Relaxed crystal structures

ZnSc8In4O18 (P3), no spin, relaxed in r2SCAN:
{"group": "P3", "cell": {"a": 5.449, "c": 14.742}, "sites": [["Zn", "1a", 0, 0, 0.1766], ["In", "1a", 0, 0, 0.9976], ["In", "1a", 0, 0, 0.8267], ["In", "1a", 0, 0, 0.3619], ["In", "1a", 0, 0, 0.6277], ["Sc", "1b", "1/3", "2/3", 0.0186], ["Sc", "1b", "1/3", "2/3", 0.5189], ["Sc", "1b", "1/3", "2/3", 0.3121], ["Sc", "1b", "1/3", "2/3", 0.814], ["Sc", "1c", "2/3", "1/3", 0.4728], ["Sc", "1c", "2/3", "1/3", 0.9786], ["Sc", "1c", "2/3", "1/3", 0.189], ["Sc", "1c", "2/3", "1/3", 0.68], ["O", "3d", 0.3176, 0.0077, 0.2547], ["O", "3d", 0.6843, -0.0077, 0.7367], ["O", "3d", 0.0273, 0.455, 0.9168], ["O", "3d", 0.378, 0.0375, 0.5744], ["O", "3d", 0.9673, 0.6547, 0.0836], ["O", "3d", 0.6235, 0.9627, 0.4172]]}

ZnSc8In4O18 (P-3), no spin, relaxed in r2SCAN:
{"group": "P-3", "cell": {"a": 5.459, "c": 14.821}, "sites": [["Zn", "1a", 0, 0, 0], ["In", "2c", 0, 0, 0.1774], ["In", "2c", 0, 0, 0.4047], ["Sc", "2d", "1/3", "2/3", 0.0258], ["Sc", "2d", "1/3", "2/3", 0.5195], ["Sc", "2d", "1/3", "2/3", 0.3145], ["Sc", "2d", "1/3", "2/3", 0.8128], ["O", "6g", 0.3325, 0.0007, 0.245], ["O", "6g", 0.0364, 0.3512, 0.9244], ["O", "6g", 0.4131, 0.0259, 0.5864]]}
